Relaxed structures: GaAs0.875Sb0.125/In0.75Ga0.25As0.3125P0.6875 on GaAs(001)

Each layer is strained to the substrate's lattice, and an alloy is one quasirandom cell.

A superlattice of the two layers (As30Ga30In18P15Sb3), relaxed in r2SCAN:
96
Lattice="7.9917 0 0 0 7.9917 0 0 0 35.3568" pbc="T T T"
Ga 0.099 3.986 0.716
Ga 3.9 4.02 0.672
Ga 3.969 7.956 0.733
Ga 0.022 0.004 0.781
As 2.013 4.012 2.202
Sb 5.982 4.016 2.183
As 2.011 7.971 2.201
As 5.979 7.974 2.166
Ga 2.019 1.992 3.597
Ga 2.001 5.996 3.635
Ga 5.972 1.908 3.653
Ga 5.992 6.088 3.699
As 0.011 1.979 5.003
As 3.984 1.981 5.069
As 0.014 6.01 5.074
As 3.983 6.01 5.082
Ga 7.99 3.964 6.433
Ga 0.013 0.03 6.458
Ga 3.985 0.002 6.497
Ga 3.999 3.993 6.479
As 1.98 0.023 7.875
As 6.013 0.02 7.88
As 1.979 3.976 7.877
As 6.015 3.975 7.88
Ga 1.921 6.011 9.238
Ga 1.994 1.981 9.319
Ga 5.997 1.997 9.336
Ga 6.085 5.994 9.26
As 0.012 1.981 10.742
As 3.982 1.969 10.748
As 0.02 6.019 10.743
Sb 3.99 6.011 10.768
Ga 0.075 3.994 12.111
Ga 7.99 0.012 12.21
Ga 3.896 3.887 12.212
Ga 4.003 0.097 12.313
As 1.971 0.033 13.67
As 6.024 0.043 13.705
As 1.958 3.968 13.653
Sb 6.011 3.974 13.665
Ga 1.992 5.995 15.041
Ga 1.953 2.003 15.123
Ga 5.997 6.075 15.15
Ga 6.039 1.94 15.239
As 3.964 2.005 16.524
As 0.033 5.987 16.499
As 3.961 6.003 16.474
As 0.037 2.012 16.637
In 3.956 7.979 18.131
In 3.949 4.026 18.157
In 0.04 7.94 18.185
In 0.053 4.057 18.252
As 5.974 7.904 19.736
P 2.045 4.083 19.825
As 5.955 4.078 19.788
As 2.02 7.925 19.821
Ga 2.075 5.971 21.238
Ga 5.924 6.015 21.244
In 2.03 2.037 21.331
In 5.973 1.971 21.294
As 0.002 5.988 22.553
P 4.002 6.078 22.654
P 7.976 2.008 22.786
P 4.024 1.899 22.881
In 7.959 4.03 24.249
In 4.022 4.055 24.197
Ga 4.013 7.924 24.189
In 7.973 7.961 24.237
P 2.113 7.96 25.59
P 2.011 4.006 25.69
P 5.881 7.872 25.687
P 5.972 4.106 25.786
In 2.065 1.962 27.139
In 5.934 1.978 27.147
In 2.014 6.012 27.181
Ga 5.959 6.004 27.168
P 4.094 5.987 28.607
P 7.881 6.008 28.553
As 0.007 1.994 28.711
P 3.996 2.011 28.744
In 3.983 4.047 30.223
In 0.015 4.104 30.225
In 7.947 7.895 30.212
In 4.035 7.95 30.175
P 2.003 4.116 31.796
As 2.01 7.878 31.762
As 5.99 4.089 31.853
As 5.976 7.898 31.876
In 1.992 2.019 33.225
Ga 2.05 5.976 33.246
In 6.002 2.004 33.375
Ga 5.937 5.985 33.353
As 0.035 6.002 34.673
P 3.955 5.993 34.68
P 0.052 1.983 34.839
P 3.946 1.986 34.822
